Relaxed structures from a DFT study of La on Si's site in a stack of amorphous SiO2 between Ru(0001) electrodes with 1.1 more O per nm²

They can include metastable forms and reference structures, such as a clean host or a free molecule. Learned potentials proposed many of the starting structures, and made any amorphous part.

A periodic cell (LaO74Ru75Si35), relaxed in r2SCAN:
185
Lattice="9.7515 0 0 0.3751 9.7442 0 0.5397 -0.2174 29.5115" pbc="T T T"
Ru 9.437 0.514 0.02
Ru 7.554 2.541 -0.002
Ru 5.69 4.463 0.009
Ru 1.23 5.767 0.018
Ru 6.447 7.029 0.026
Ru 9.076 7.711 0.033
Ru 4.568 8.938 0.023
Ru 7.195 9.623 0.043
Ru 1.932 8.388 0.061
Ru 3.804 0.78 2.027
Ru 6.427 1.435 2.022
Ru 1.932 2.729 2.009
Ru 4.555 3.365 2.021
Ru 5.314 5.971 2.042
Ru 1.179 0.143 2.066
Ru 9.065 2.071 2.053
Ru 7.178 4.026 2.053
Ru 9.808 4.667 2.059
Ru 2.688 5.313 2.076
Ru 7.924 6.629 2.068
Ru 0.775 7.25 2.095
Ru 3.449 7.908 2.084
Ru 6.071 8.566 2.077
Ru 8.699 9.22 2.072
Ru 9.444 0.574 4.199
Ru 2.333 1.222 4.192
Ru 4.949 1.859 4.185
Ru 7.567 2.505 4.201
Ru 0.45 3.158 4.205
Ru 3.072 3.801 4.197
Ru 5.691 4.456 4.201
Ru 8.326 5.106 4.198
Ru 1.197 5.747 4.204
Ru 3.831 6.403 4.204
Ru 6.443 7.049 4.219
Ru 9.077 7.705 4.221
Ru 1.943 8.354 4.2
Ru 4.575 9.015 4.199
Ru 7.191 9.663 4.208
Ru 1.201 0.124 6.338
Ru 3.825 0.776 6.348
Ru 9.077 2.078 6.345
Ru 1.945 2.724 6.348
Ru 7.19 4.021 6.338
Ru 9.824 4.671 6.348
Ru 7.951 6.602 6.333
Ru 0.847 7.272 6.333
Ru 6.063 8.57 6.349
Ru 8.708 9.233 6.333
Ru 6.443 1.425 6.371
Ru 4.573 3.37 6.359
Ru 2.7 5.323 6.368
Ru 5.311 5.968 6.353
Ru 3.446 7.926 6.351
Ru 9.468 0.592 8.388
Ru 2.329 1.217 8.405
Ru 4.945 1.874 8.402
Ru 7.564 2.487 8.396
Ru 0.481 3.147 8.4
Ru 3.07 3.806 8.404
Ru 5.674 4.429 8.404
Ru 8.316 5.074 8.399
Ru 1.246 5.757 8.411
Ru 3.819 6.413 8.407
Ru 6.496 7.097 8.409
Ru 9.057 7.747 8.357
Ru 1.964 8.372 8.403
Ru 4.542 9.007 8.408
Ru 7.22 9.67 8.409
O 7.84 7.786 10.025
O 8.166 5.175 10.336
Si 8.276 6.599 11.12
O 9.814 6.826 11.577
O 7.21 6.679 12.293
O 2.141 5.509 12.545
O 4.614 6.375 12.64
O 5.745 8.845 12.613
O 2.914 0.421 12.774
Si 1.024 6.653 12.904
Si 5.908 7.26 13.06
O 1.718 8.088 13.187
Si 4.398 0.098 13.451
Si 3.531 5.464 13.482
O 4.272 4.003 13.739
O 5.115 1.47 13.932
Si 2.573 9.199 13.953
O 9.732 6.398 14.102
O 0.396 2.557 14.641
O 6.196 7.147 14.605
O 4.057 8.898 14.606
Si 4.473 2.741 14.747
O 8.052 4.359 14.737
O 3.016 6.074 14.834
O 1.341 0.242 15.074
O 2.998 2.325 15.249
Si 8.919 5.701 15.291
Si 1.522 1.783 15.537
Si 9.096 3.392 15.534
O 5.34 3.025 16.106
O 9.934 4.712 16.138
O 8.078 6.682 16.212
Si 6.47 7.087 16.205
O 8.558 2.398 16.718
O 6.414 8.622 16.761
La 3.235 5.684 17.029
O 5.522 6.087 16.961
O 1.273 2.158 17.113
O 3.102 7.899 17.338
Si 5.626 2.713 17.697
O 6.143 1.205 17.95
Si 9.64 2.4 17.978
Si 6.282 9.356 18.183
O 4.186 3.036 18.44
O 6.681 3.707 18.398
O 9.286 3.8 18.715
O 1.743 5.602 18.827
Si 3.479 8.37 18.793
O 4.844 9.247 18.886
O 9.721 1.29 19.153
O 7.677 5.978 19.218
O 7.362 8.665 19.201
Si 7.867 4.375 19.255
O 2.336 9.315 19.439
O 3.701 7.069 19.785
Si 1.276 0.863 20.045
Si 3.631 3.061 19.977
O 2.302 2.137 20.102
Si 2.584 5.915 20.12
Si 7.768 7.362 20.05
O 3.385 4.547 20.531
O 9.298 7.509 20.549
O 7.826 3.918 20.824
O 4.846 2.553 20.963
O 6.846 7.221 21.413
O 0.758 0.426 21.52
O 1.794 6.419 21.455
Si 10.063 6.878 21.822
Si 8.463 4.187 22.262
O 9.266 5.582 22.396
O 3.547 1.054 22.537
Si 4.646 2.242 22.519
O 9.4 2.946 22.755
Si 6.667 7.856 22.875
Si 1.244 9.382 22.915
O 10.073 8.048 22.96
O 7.665 9.157 22.988
O 5.184 8.459 23.111
O 5.926 1.64 23.295
O 7.25 4.259 23.339
O 2.66 8.717 23.317
O 4.127 3.521 23.39
Si 4.029 9.496 23.474
Si 6.928 0.607 24.012
O 0.656 0.811 24.04
O 6.891 6.756 24.065
Si 9.504 2.144 24.156
O 8.072 1.549 24.625
Si 6.981 5.227 24.592
Si 4.148 4.125 24.878
O 3.817 0.396 24.976
O 3.118 5.343 25.093
O 6.689 9.5 25.249
O 10.02 3.174 25.31
O 5.608 4.691 25.286
O 8.138 5.051 25.725
O 3.641 2.942 25.92
Si 3.83 1.39 26.226
Si 9.519 4.397 26.261
O 0.849 5.616 26.323
O 2.692 7.649 26.32
Si 2.414 6.029 26.372
Si 6.339 9.508 26.797
O 5.275 1.266 27.061
O 2.736 0.606 27.197
O 5.045 8.537 27.253
Si 3.332 8.659 27.439
O 7.665 9.16 27.595
O 9.341 3.77 27.775
O 3.031 5.453 27.794
Ru 2.806 0.989 29.475
Ru 5.449 1.661 29.451
Ru 0.918 2.968 29.484
Ru 3.607 3.622 29.492
Ru 8.849 4.866 29.502
Ru 4.301 6.137 29.498

A periodic cell (LaO74Ru75Si35), relaxed in r2SCAN:
185
Lattice="9.7515 0 0 0.3751 9.7442 0 0.5397 -0.2174 29.5115" pbc="T T T"
Ru 9.442 0.507 0.013
Ru 5.696 4.459 0.001
Ru 1.235 5.762 0.013
Ru 6.455 7.023 0.017
Ru 9.081 7.703 0.026
Ru 4.572 8.931 0.012
Ru 7.2 9.619 0.027
Ru 1.94 8.378 0.059
Ru 3.81 0.775 2.018
Ru 6.433 1.429 2.011
Ru 9.072 2.065 2.046
Ru 1.94 2.724 2.003
Ru 4.561 3.36 2.013
Ru 7.183 4.021 2.048
Ru 5.321 5.966 2.033
Ru 1.185 0.137 2.061
Ru 9.816 4.661 2.056
Ru 2.695 5.307 2.068
Ru 7.93 6.626 2.062
Ru 0.781 7.245 2.091
Ru 3.457 7.903 2.077
Ru 6.079 8.561 2.066
Ru 8.704 9.215 2.063
Ru 9.451 0.57 4.192
Ru 2.341 1.218 4.185
Ru 4.957 1.855 4.177
Ru 7.574 2.5 4.193
Ru 0.458 3.153 4.199
Ru 3.08 3.796 4.19
Ru 5.698 4.453 4.194
Ru 8.333 5.102 4.192
Ru 1.205 5.742 4.198
Ru 3.839 6.399 4.197
Ru 6.45 7.045 4.213
Ru 9.084 7.701 4.214
Ru 1.952 8.35 4.193
Ru 4.583 9.01 4.192
Ru 7.199 9.658 4.2
Ru 1.21 0.12 6.331
Ru 3.834 0.772 6.341
Ru 9.085 2.074 6.338
Ru 1.954 2.72 6.341
Ru 7.198 4.018 6.332
Ru 9.831 4.668 6.342
Ru 5.322 5.966 6.349
Ru 7.959 6.598 6.328
Ru 0.857 7.269 6.324
Ru 3.455 7.923 6.343
Ru 6.073 8.565 6.344
Ru 8.716 9.23 6.325
Ru 6.451 1.422 6.364
Ru 4.582 3.366 6.351
Ru 2.71 5.319 6.361
Ru 9.069 7.745 8.347
Ru 9.477 0.588 8.381
Ru 2.339 1.212 8.396
Ru 4.954 1.87 8.395
Ru 7.574 2.485 8.389
Ru 0.492 3.144 8.393
Ru 3.081 3.803 8.397
Ru 5.681 4.428 8.397
Ru 8.331 5.072 8.4
Ru 1.257 5.751 8.402
Ru 3.83 6.409 8.4
Ru 6.51 7.091 8.411
Ru 1.974 8.369 8.396
Ru 4.552 9.003 8.401
Ru 7.229 9.669 8.401
O 7.886 7.784 10.031
O 8.282 5.183 10.343
Si 8.338 6.608 11.128
O 9.862 6.866 11.631
O 7.237 6.662 12.274
O 2.173 5.509 12.633
O 4.656 6.35 12.703
O 5.782 8.822 12.714
O 2.957 0.381 12.925
Si 1.048 6.65 12.967
Si 5.964 7.224 13.097
O 1.756 8.056 13.34
Si 3.582 5.42 13.534
Si 4.445 0.055 13.583
O 4.31 3.943 13.734
O 5.158 1.429 14.068
O 9.726 6.366 14.132
Si 2.621 9.161 14.102
O 6.31 7.076 14.631
O 0.4 2.483 14.705
O 4.113 8.843 14.741
Si 4.493 2.732 14.81
O 8.075 4.321 14.798
O 3.136 5.972 14.934
O 1.41 0.21 15.233
O 3.007 2.336 15.298
Si 8.954 5.659 15.338
Si 1.55 1.774 15.628
Si 9.121 3.352 15.588
O 5.31 3.089 16.183
O 9.993 4.674 16.156
Si 6.566 7.141 16.231
O 8.131 6.617 16.302
O 6.633 8.708 16.689
O 8.59 2.402 16.805
La 3.354 5.574 17.11
O 5.524 6.29 17.054
O 1.309 2.208 17.189
O 2.597 7.647 17.559
Si 5.578 2.762 17.791
O 6.019 1.227 18.016
Si 9.678 2.477 18.055
Si 6.217 9.359 18.108
O 6.728 3.702 18.409
O 4.684 9.111 18.45
O 4.195 3.252 18.517
O 9.321 3.917 18.734
Si 3.296 8.367 18.78
O 9.736 1.4 19.251
Si 7.868 4.405 19.286
O 2.394 4.805 19.27
O 7.619 5.999 19.25
O 7.143 8.664 19.267
O 2.419 9.522 19.478
O 3.663 7.158 19.857
Si 3.495 3.45 20.043
Si 1.322 1.035 20.14
Si 7.643 7.378 20.092
O 2.237 2.372 20.253
Si 2.846 5.881 20.425
O 9.184 7.571 20.561
O 7.837 3.923 20.843
O 4.725 2.59 20.899
O 3.774 4.755 21.125
O 1.696 6.476 21.379
O 6.758 7.17 21.464
O 0.78 0.467 21.564
Si 9.984 6.935 21.81
Si 8.467 4.201 22.282
Si 4.606 2.205 22.431
O 9.229 5.623 22.398
O 3.56 0.96 22.468
O 9.439 2.984 22.764
Si 6.62 7.81 22.932
Si 1.241 9.404 22.944
O 10.047 8.087 22.953
O 7.628 9.101 22.996
O 5.936 1.607 23.152
O 5.14 8.391 23.204
O 7.265 4.24 23.37
O 2.631 8.702 23.371
O 4.074 3.364 23.467
Si 4.009 9.478 23.493
Si 6.899 0.611 23.952
O 0.655 0.824 24.078
O 6.876 6.721 24.123
Si 9.494 2.152 24.153
O 8.047 1.554 24.557
Si 6.958 5.187 24.628
Si 4.114 4.068 24.896
O 3.794 0.45 24.964
O 3.101 5.313 25.082
O 6.658 9.556 25.229
O 9.991 3.164 25.329
O 5.581 4.632 25.293
O 8.105 5.024 25.776
O 3.593 2.954 26.011
Si 3.802 1.394 26.247
Si 9.503 4.385 26.279
O 0.835 5.603 26.329
O 2.693 7.623 26.315
Si 2.407 6.003 26.363
Si 6.332 9.523 26.778
O 5.253 1.267 27.079
O 2.72 0.58 27.206
O 5.046 8.534 27.231
Si 3.335 8.634 27.431
O 7.659 9.175 27.574
O 9.345 3.748 27.793
O 3.023 5.433 27.79
Ru 5.451 1.652 29.441
Ru 2.809 0.978 29.472
Ru 8.102 2.32 29.501
Ru 0.923 2.962 29.482
Ru 3.611 3.619 29.483
Ru 8.854 4.862 29.504
Ru 4.306 6.13 29.488

A periodic cell (O74Ru75Si36), relaxed in r2SCAN:
185
Lattice="9.7515 0 0 0.3751 9.7442 0 0.5397 -0.2174 29.5115" pbc="T T T"
Ru 9.469 0.465 0.03
Ru 7.58 2.475 0.015
Ru 3.104 3.785 -0.001
Ru 5.726 4.414 0.018
Ru 1.265 5.722 0.018
Ru 6.48 6.973 0.03
Ru 9.106 7.659 0.037
Ru 4.603 8.892 0.025
Ru 7.23 9.576 0.041
Ru 1.966 8.337 0.065
Ru 3.834 0.728 2.04
Ru 6.46 1.383 2.033
Ru 1.963 2.68 2.024
Ru 4.587 3.318 2.037
Ru 1.21 0.092 2.077
Ru 9.098 2.02 2.064
Ru 7.213 3.975 2.057
Ru 9.842 4.616 2.062
Ru 2.72 5.266 2.086
Ru 5.346 5.922 2.051
Ru 7.957 6.573 2.064
Ru 0.807 7.2 2.101
Ru 3.483 7.859 2.09
Ru 6.103 8.515 2.081
Ru 8.729 9.167 2.078
Ru 9.471 0.522 4.208
Ru 2.36 1.173 4.202
Ru 4.979 1.809 4.196
Ru 7.596 2.457 4.211
Ru 0.477 3.11 4.215
Ru 3.101 3.752 4.207
Ru 5.725 4.406 4.21
Ru 8.356 5.056 4.206
Ru 1.223 5.697 4.21
Ru 3.86 6.355 4.211
Ru 6.474 7 4.225
Ru 9.103 7.655 4.227
Ru 1.972 8.304 4.207
Ru 4.604 8.964 4.206
Ru 7.222 9.612 4.215
Ru 1.226 0.076 6.344
Ru 7.981 6.553 6.345
Ru 0.867 7.224 6.343
Ru 8.734 9.179 6.344
Ru 3.85 0.727 6.351
Ru 6.47 1.378 6.379
Ru 9.102 2.028 6.352
Ru 1.971 2.675 6.353
Ru 4.601 3.322 6.364
Ru 7.222 3.976 6.352
Ru 9.846 4.623 6.358
Ru 2.725 5.275 6.367
Ru 5.34 5.919 6.357
Ru 3.472 7.877 6.352
Ru 6.089 8.523 6.352
Ru 9.493 0.543 8.398
Ru 2.352 1.171 8.412
Ru 4.969 1.825 8.409
Ru 7.589 2.438 8.406
Ru 0.506 3.098 8.408
Ru 3.09 3.761 8.409
Ru 5.697 4.379 8.41
Ru 8.335 5.026 8.433
Ru 1.273 5.708 8.409
Ru 3.837 6.365 8.41
Ru 6.509 7.051 8.408
Ru 9.081 7.692 8.385
Ru 1.989 8.319 8.409
Ru 4.561 8.955 8.411
Ru 7.239 9.624 8.413
O 7.824 7.774 10.067
O 8.132 5.143 10.406
Si 8.122 6.569 11.151
O 9.584 6.819 11.848
O 6.907 6.642 12.223
O 5.552 8.893 12.621
O 2.724 0.519 12.858
O 4.334 6.502 12.98
O 1.865 5.59 13.139
Si 5.736 7.32 13.078
Si 0.744 6.786 13.174
Si 4.238 0.182 13.447
O 1.559 8.166 13.387
O 4.986 1.554 13.882
Si 3.341 5.552 13.85
O 4.084 4.108 13.983
Si 2.424 9.321 14.058
O 9.448 6.724 14.409
O 6.208 7.272 14.61
O 0.43 2.683 14.72
O 7.985 4.412 14.745
O 3.937 8.992 14.651
Si 4.408 2.761 14.832
O 1.229 0.327 15.233
O 3.018 6.107 15.346
O 3.008 2.249 15.421
Si 8.718 5.76 15.446
Si 9.058 3.478 15.555
Si 1.486 1.87 15.668
O 5.424 2.98 16.079
O 9.795 4.812 16.223
Si 6.31 7.206 16.203
O 7.755 6.528 16.473
O 8.52 2.488 16.746
Si 3.491 6.499 16.826
O 6.312 8.698 16.802
O 5.118 6.325 16.869
O 1.219 2.271 17.226
O 3.155 8.047 17.19
Si 5.656 2.701 17.668
O 6.33 1.252 17.966
Si 9.569 2.55 18.027
O 2.715 5.644 17.981
Si 6.229 9.482 18.206
O 6.611 3.8 18.344
O 4.211 2.796 18.394
O 9.226 3.98 18.73
Si 3.434 8.617 18.683
O 4.708 9.583 18.731
O 2.163 9.476 19.113
O 9.61 1.474 19.239
Si 7.752 4.412 19.291
O 7.438 5.993 19.31
O 7.066 8.665 19.311
Si 2.844 5.953 19.591
O 3.738 7.325 19.646
Si 3.664 3.03 19.891
Si 1.222 0.961 19.982
O 2.285 2.193 20.095
Si 7.575 7.379 20.125
O 3.448 4.603 20.209
O 9.139 7.605 20.384
O 1.568 6.312 20.5
O 7.734 3.812 20.799
O 4.828 2.626 20.958
O 0.865 0.341 21.414
Si 10.086 6.797 21.408
O 6.815 7.189 21.55
O 9.406 5.466 22.033
Si 8.518 4.12 22.172
O 3.634 0.994 22.465
Si 4.695 2.216 22.505
O 10.31 7.841 22.628
O 9.437 2.872 22.675
Si 1.315 9.27 22.799
Si 6.73 7.835 23.027
O 7.786 9.096 23.081
O 6.028 1.597 23.168
O 5.255 8.457 23.224
O 7.379 4.321 23.292
O 2.736 8.69 23.288
O 4.179 3.459 23.417
Si 4.081 9.503 23.505
O 0.575 0.666 23.91
Si 6.977 0.608 24.024
Si 9.546 2.077 24.098
O 6.972 6.724 24.185
O 8.097 1.587 24.618
Si 7.092 5.165 24.63
O 3.816 0.492 24.945
Si 4.228 4.09 24.909
O 3.285 5.378 25.074
O 10.141 3.09 25.222
O 6.681 9.555 25.25
O 5.732 4.561 25.274
O 8.266 4.941 25.709
O 3.654 2.958 25.956
Si 9.665 4.303 26.231
O 0.967 5.542 26.199
Si 3.838 1.401 26.268
O 2.738 7.643 26.296
Si 2.508 6.017 26.354
Si 6.361 9.521 26.819
O 5.289 1.275 27.067
O 2.744 0.582 27.186
O 5.071 8.536 27.216
Si 3.359 8.634 27.457
O 7.709 9.184 27.567
O 9.504 3.709 27.738
O 3.078 5.434 27.774
Ru 2.836 0.947 29.492
Ru 5.483 1.619 29.472
Ru 0.957 2.915 29.492
Ru 8.89 4.814 29.489
Ru 4.341 6.087 29.503

A periodic cell (LaO74Ru75Si35, net moment 2 μB), relaxed in HSE06:
185
Lattice="9.7515 0 0 0.3751 9.7442 0 0.5397 -0.2174 29.5115" pbc="T T T"
Ru 9.442 0.513 0.041
Ru 7.564 2.563 0.026
Ru 0.364 3.206 0.009
Ru 3.06 3.863 0.016
Ru 5.682 4.46 0.034
Ru 8.312 5.057 0.029
Ru 3.725 6.356 0.023
Ru 6.463 7.056 0.049
Ru 1.244 5.757 0.056
Ru 9.054 7.723 0.054
Ru 1.946 8.383 0.112
Ru 4.557 8.935 0.053
Ru 7.188 9.62 0.079
Ru 3.805 0.777 2.028
Ru 6.425 1.443 2.018
Ru 1.927 2.731 2.008
Ru 4.556 3.369 2.02
Ru 5.313 5.972 2.038
Ru 1.173 0.149 2.084
Ru 9.065 2.068 2.057
Ru 7.165 4.033 2.058
Ru 9.8 4.673 2.062
Ru 2.683 5.316 2.08
Ru 7.926 6.626 2.071
Ru 0.769 7.251 2.101
Ru 3.451 7.912 2.099
Ru 6.068 8.569 2.079
Ru 8.696 9.226 2.07
Ru 9.438 0.584 4.175
Ru 2.336 1.23 4.166
Ru 4.947 1.866 4.155
Ru 7.567 2.505 4.181
Ru 0.448 3.158 4.182
Ru 3.068 3.805 4.17
Ru 5.683 4.466 4.179
Ru 8.32 5.11 4.182
Ru 1.191 5.756 4.186
Ru 3.834 6.4 4.181
Ru 6.437 7.054 4.192
Ru 9.084 7.703 4.195
Ru 1.936 8.353 4.179
Ru 4.577 9.022 4.173
Ru 7.186 9.672 4.185
Ru 1.194 0.128 6.289
Ru 3.829 0.771 6.291
Ru 6.432 1.436 6.327
Ru 9.076 2.083 6.291
Ru 1.936 2.734 6.288
Ru 4.569 3.375 6.307
Ru 7.183 4.022 6.288
Ru 9.815 4.669 6.308
Ru 2.697 5.322 6.32
Ru 5.311 5.974 6.31
Ru 7.951 6.604 6.277
Ru 0.843 7.279 6.286
Ru 3.447 7.936 6.301
Ru 6.051 8.577 6.287
Ru 8.711 9.239 6.279
Ru 9.472 0.576 8.312
Ru 2.321 1.214 8.317
Ru 4.949 1.883 8.325
Ru 7.559 2.495 8.33
Ru 0.495 3.166 8.329
Ru 3.059 3.828 8.32
Ru 5.66 4.431 8.34
Ru 8.308 5.081 8.335
Ru 1.247 5.738 8.335
Ru 3.789 6.4 8.325
Ru 6.533 7.111 8.323
Ru 9.028 7.749 8.274
Ru 1.98 8.385 8.328
Ru 4.535 9.013 8.336
Ru 7.227 9.659 8.322
O 7.847 7.785 9.942
O 8.179 5.184 10.257
Si 8.27 6.602 11.049
O 9.799 6.821 11.542
O 7.174 6.694 12.195
O 2.148 5.515 12.51
O 5.7 8.85 12.563
O 4.622 6.356 12.677
O 2.879 0.416 12.763
Si 1.009 6.638 12.866
Si 5.911 7.274 13.023
O 1.683 8.077 13.171
Si 4.364 0.089 13.427
Si 3.515 5.446 13.479
O 4.247 3.982 13.748
O 5.082 1.453 13.93
Si 2.541 9.187 13.933
O 9.719 6.344 14.053
O 10.111 2.52 14.64
O 6.283 7.229 14.553
O 4.028 8.873 14.566
O 8.037 4.336 14.739
Si 4.443 2.719 14.755
O 2.967 6.032 14.825
O 1.32 0.219 15.066
O 2.967 2.296 15.238
Si 8.923 5.673 15.265
Si 1.494 1.758 15.533
Si 9.078 3.369 15.538
O 5.299 2.994 16.125
O 9.925 4.687 16.118
O 8.111 6.68 16.183
Si 6.52 7.127 16.157
O 8.546 2.391 16.734
O 6.48 8.646 16.75
O 5.54 6.141 16.881
La 3.269 5.761 17.015
O 1.251 2.142 17.104
O 3.058 7.948 17.352
Si 5.619 2.698 17.715
O 6.165 1.204 17.969
Si 9.637 2.405 17.984
Si 6.307 9.354 18.179
O 6.665 3.71 18.408
O 4.197 3.005 18.485
O 9.266 3.805 18.715
O 1.811 5.539 18.812
Si 3.477 8.4 18.797
O 4.862 9.239 18.854
O 9.743 1.316 19.176
O 7.358 8.653 19.216
Si 7.851 4.365 19.273
O 7.639 5.965 19.263
O 2.376 9.361 19.479
O 3.702 7.085 19.767
Si 3.648 3.07 20.019
Si 1.292 0.896 20.076
Si 2.616 5.904 20.109
Si 7.754 7.357 20.076
O 2.304 2.175 20.155
O 9.291 7.49 20.546
O 3.443 4.566 20.561
O 7.838 3.899 20.841
O 4.841 2.542 21.02
O 1.799 6.414 21.423
O 6.846 7.251 21.45
O 0.773 0.439 21.543
Si 10.074 6.868 21.809
Si 8.473 4.183 22.277
O 9.287 5.57 22.389
O 3.542 1.06 22.612
Si 4.644 2.239 22.575
O 9.397 2.946 22.797
Si 6.665 7.864 22.92
O 10.09 8.041 22.939
Si 1.247 9.382 22.929
O 7.667 9.155 23.061
O 5.186 8.467 23.169
O 5.919 1.629 23.35
O 4.135 3.52 23.444
O 7.262 4.277 23.352
O 2.658 8.725 23.363
Si 4.027 9.498 23.539
Si 6.921 0.606 24.075
O 0.628 0.796 24.061
O 6.891 6.754 24.098
Si 9.495 2.137 24.191
Si 6.998 5.227 24.616
O 8.064 1.556 24.671
Si 4.173 4.114 24.932
O 3.813 0.38 25.049
O 3.147 5.33 25.161
O 5.636 4.68 25.319
O 6.685 9.513 25.32
O 10.018 3.156 25.352
O 8.16 5.05 25.742
O 3.682 2.925 25.973
Si 3.844 1.376 26.294
Si 9.527 4.386 26.295
O 0.867 5.594 26.36
Si 2.427 6.016 26.427
O 2.701 7.634 26.374
Si 6.341 9.49 26.869
O 5.282 1.248 27.145
O 2.745 0.603 27.269
O 5.038 8.532 27.327
Si 3.322 8.647 27.499
O 7.659 9.089 27.649
O 9.337 3.772 27.814
O 3.032 5.439 27.852
Ru 2.807 0.976 29.503
Ru 5.442 1.65 29.475

A periodic cell (O74Ru75Si36, net moment 1.4 μB), relaxed in HSE06:
185
Lattice="9.7515 0 0 0.3751 9.7442 0 0.5397 -0.2174 29.5115" pbc="T T T"
Ru 2.302 1.148 0.013
Ru 0.413 3.148 0.021
Ru 3.104 3.799 0.042
Ru 8.359 4.999 0.021
Ru 3.77 6.301 0.035
Ru 9.484 0.459 0.057
Ru 7.593 2.489 0.05
Ru 5.725 4.409 0.051
Ru 1.284 5.706 0.061
Ru 6.502 6.99 0.062
Ru 9.09 7.664 0.064
Ru 1.987 8.327 0.122
Ru 4.604 8.885 0.058
Ru 7.229 9.57 0.082
Ru 3.842 0.717 2.046
Ru 6.464 1.383 2.037
Ru 1.963 2.678 2.03
Ru 4.595 3.317 2.043
Ru 1.209 0.092 2.099
Ru 9.103 2.012 2.074
Ru 7.206 3.976 2.067
Ru 9.839 4.616 2.069
Ru 2.721 5.262 2.095
Ru 5.35 5.915 2.057
Ru 7.967 6.564 2.074
Ru 0.805 7.195 2.115
Ru 3.493 7.857 2.109
Ru 6.107 8.514 2.088
Ru 8.733 9.164 2.082
Ru 9.473 0.524 4.192
Ru 2.37 1.175 4.183
Ru 4.984 1.809 4.176
Ru 7.602 2.452 4.199
Ru 0.481 3.105 4.199
Ru 3.104 3.75 4.19
Ru 5.724 4.408 4.196
Ru 8.357 5.054 4.201
Ru 1.225 5.698 4.199
Ru 3.868 6.345 4.196
Ru 6.477 7 4.206
Ru 9.115 7.646 4.212
Ru 1.971 8.295 4.193
Ru 4.614 8.964 4.188
Ru 7.224 9.615 4.201
Ru 1.229 0.072 6.296
Ru 3.859 0.717 6.3
Ru 6.468 1.384 6.343
Ru 9.107 2.028 6.304
Ru 1.966 2.677 6.3
Ru 4.606 3.32 6.32
Ru 7.225 3.967 6.311
Ru 9.842 4.616 6.326
Ru 2.73 5.272 6.33
Ru 5.346 5.919 6.322
Ru 7.988 6.55 6.301
Ru 0.87 7.226 6.306
Ru 3.478 7.88 6.305
Ru 6.084 8.524 6.298
Ru 8.744 9.178 6.3
Ru 9.509 0.518 8.33
Ru 2.356 1.163 8.332
Ru 4.979 1.829 8.341
Ru 0.527 3.113 8.345
Ru 3.085 3.774 8.335
Ru 1.283 5.684 8.343
Ru 3.824 6.337 8.339
Ru 6.55 7.059 8.334
Ru 9.058 7.693 8.315
Ru 2.005 8.327 8.345
Ru 4.563 8.959 8.347
Ru 7.252 9.605 8.336
Ru 7.598 2.441 8.352
Ru 5.688 4.38 8.355
Ru 8.334 5.029 8.383
O 7.831 7.772 9.995
O 8.134 5.154 10.345
Si 8.116 6.573 11.093
O 9.566 6.815 11.82
O 6.891 6.671 12.155
O 5.524 8.906 12.597
O 2.706 0.532 12.835
O 4.353 6.492 12.983
Si 5.74 7.336 13.045
O 1.875 5.615 13.112
Si 0.734 6.792 13.138
O 1.526 8.185 13.342
Si 4.215 0.19 13.43
Si 3.34 5.559 13.844
O 4.963 1.556 13.885
O 4.065 4.108 13.997
Si 2.395 9.331 14.021
O 9.455 6.707 14.384
O 6.241 7.313 14.569
O 3.902 8.994 14.618
O 0.405 2.682 14.711
O 7.978 4.41 14.738
Si 4.384 2.758 14.84
O 1.2 0.328 15.199
O 3.005 6.118 15.334
O 2.981 2.237 15.407
Si 8.717 5.757 15.425
Si 1.459 1.864 15.65
Si 9.041 3.475 15.554
O 5.385 2.968 16.102
O 9.778 4.808 16.216
Si 6.322 7.23 16.161
O 7.755 6.536 16.44
O 8.507 2.487 16.744
O 5.119 6.361 16.817
Si 3.492 6.511 16.808
O 6.337 8.711 16.779
O 1.198 2.264 17.208
O 3.135 8.047 17.191
Si 5.646 2.689 17.686
O 6.33 1.244 17.968
Si 9.559 2.545 18.021
O 2.747 5.639 17.969
Si 6.24 9.471 18.193
O 4.218 2.775 18.439
O 6.601 3.785 18.366
O 9.209 3.971 18.727
Si 3.431 8.614 18.679
O 4.72 9.557 18.712
O 2.182 9.494 19.12
O 9.621 1.476 19.237
Si 7.744 4.4 19.308
O 7.416 5.978 19.341
O 7.071 8.647 19.295
Si 2.847 5.95 19.579
O 3.726 7.326 19.644
Si 3.664 3.033 19.926
Si 1.229 0.97 19.988
O 2.28 2.206 20.115
Si 7.564 7.374 20.135
O 3.455 4.61 20.212
O 9.129 7.588 20.384
O 1.557 6.299 20.471
O 7.754 3.808 20.818
O 4.803 2.63 21.016
O 0.883 0.349 21.421
Si 10.093 6.793 21.396
O 6.803 7.229 21.563
O 9.421 5.469 22.039
Si 8.53 4.129 22.191
O 3.611 1.015 22.549
Si 4.681 2.225 22.564
O 10.331 7.847 22.603
O 9.442 2.888 22.714
Si 1.318 9.279 22.806
Si 6.715 7.848 23.051
O 7.772 9.101 23.133
O 6.006 1.592 23.225
O 7.392 4.344 23.305
O 5.246 8.474 23.265
O 2.726 8.706 23.338
O 4.183 3.475 23.47
Si 4.071 9.512 23.57
O 0.55 0.667 23.913
Si 6.963 0.608 24.077
Si 9.536 2.081 24.127
O 6.959 6.729 24.198
O 8.088 1.594 24.645
Si 7.105 5.176 24.649
O 3.815 0.472 25.024
Si 4.252 4.088 24.965
O 3.313 5.372 25.151
O 6.306 -0.177 25.316
O 10.128 3.08 25.264
O 5.759 4.559 25.305
O 8.285 4.963 25.721
O 3.697 2.944 26.007
O 0.987 5.527 26.239
Si 3.857 1.389 26.34
Si 9.667 4.305 26.266
Si 2.52 6.012 26.416
O 2.752 7.636 26.357
Si 6.372 9.51 26.889
O 5.303 1.264 27.149
O 2.763 0.581 27.267
O 5.078 8.535 27.298
Si 3.36 8.624 27.526
O 7.717 9.141 27.619
O 9.492 3.722 27.776
O 3.082 5.432 27.838
Ru 5.484 1.605 29.503
